Relaxed surfaces of Se3In2Hg (P3m1)

Miller indices refer to the conventional cell with roughly a = 4.1 Å, c = 12.1 Å. A slab's termination, or an adsorbate's site, needn't be the most stable one. Unless it was free, the lattice is the bulk crystal's, which may come from another functional.

A (0001) slab (1 Hg, 2 In and 3 Se atoms), relaxed in r2SCAN+rVV10 with the first 2 atoms held:
6
Lattice="4.201 0 0 -2.1005 3.6382 0 0 0 23.1922" pbc="T T F"
In 0 0 11.079
Se 2.101 1.213 12.268
Se 0 2.425 7.135
In 0 0 8.287
Hg 2.101 1.213 15.355
Se 0 0 16.079

A (0001) slab (1 Hg, 2 In and 3 Se atoms), relaxed in r2SCAN+rVV10 with the first 2 atoms held:
6
Lattice="4.201 0 0 -2.1005 3.6382 0 0 0 23.0589" pbc="T T F"
Se 0 2.425 10.791
In 0 0 11.904
Hg 2.101 1.213 7.144
Se 0 0 7.765
In 0 0 14.694
Se 2.101 1.213 15.859
